Computed properties of AlCoF6 (R-3)

AlCoF6 was modelled from InCoF6 (R-3; itself a constructed crystal) by replacing In by Al.

Structure relaxed by r2SCAN in the program VASP. Also run on that structure: RPA@r2SCAN (VASP). Relaxed separately: PBEsol (VASP).

Computing times, on virtual CPUs of a shared Intel Xeon server
Method | k-points | One run
r2SCAN (VASP) | 9×9×9 | not given
PBEsol (VASP) | 9×9×9 | not given
rMS-RPBEl (VASP) | 9×9×9 | not given
HSE06 (VASP) | 5×5×5 | not given
RPA@r2SCAN (VASP) | n/a | not given
PBEsol+DMFT (w2dynamics) | 8×8×8 | 11 min on 8 CPUs
One run is the wall time to compute the 8-atom cell from scratch, at fixed geometry with those k-points, plus any analysis of its bands, orbitals and charges, which differs between methods. The RPA's time for a cell covers about twenty starts of its program, on the primitive cell and several k-meshes, which count as one run. DMFT's k-points and times are for primitive cells, which can have fewer atoms, and one run covers its bands and all the iterations of its loop.

r2SCAN often misses the gap of magnetic compounds like this one. The RPA's numerical error is about 5 meV per atom in a crystal with a clear gap and 15 in one without (40 in a magnetic metal), or at times three times that, so it doesn't resolve smaller differences. Its formation energies count from magnetic elements whose own energies can be 0.1 to 0.2 eV per atom off. The density of states is a broadened average over interpolated bands, and can be 20% or more from the value at the Fermi level itself. The spins were started parallel, and another order may lie lower. The k-mesh alone can make changes of about 3% in the density of states, so its trend here is hardly resolved. A review of the runs doubts the density of states, as the average over energy may be far from the value at the Fermi level itself, and can even change the other way.

The crystal is trigonal (R-3). Its primitive cell in extended XYZ format, in Å:
8
Lattice="2.4475 1.413 4.2951 -2.4475 1.413 4.2951 0 -2.8261 4.2951" pbc="T T T"
F -0.543 1.369 7.486
F 0.543 -1.369 5.4
F 1.457 -0.214 7.486
F -1.457 0.214 5.4
F -0.914 -1.155 7.486
F 0.914 1.155 5.4
Co 0 0 0
Al 0 0 6.443

Property | Method and value
Formation energy (eV/atom) | r2SCAN gives −2.973, PBEsol gives −2.605, RPA@r2SCAN gives −2.883
Spin moment per atom (μB) | r2SCAN gives 0.50, PBEsol gives 0.50
Volume per atom (Å³) | r2SCAN gives 11.14, PBEsol gives 11.42
Density of states at E_F (states/eV per atom) | r2SCAN gives 0.64, PBEsol gives 0.79

It has no band gap in r2SCAN, and the states at the Fermi level are mainly Co d. Dynamical mean-field theory (PBEsol+DMFT in w2dynamics; U = 8.1 eV and J = 0.88 eV on Co d; a static U of 12 eV on F p) describes the paramagnet at 600 K. Such results depend on U and J, and a gap is typically 0.6 eV off. The paramagnet is an insulator, whose states are 94% Co d just below the gap and 98% just above. It has a gap of about 4.1 eV and unscreened d moments of up to 3.8 μB.

At 0 K, the machine-learned potential PET-OMat-S finds no imaginary vibration in a supercell of 64 atoms.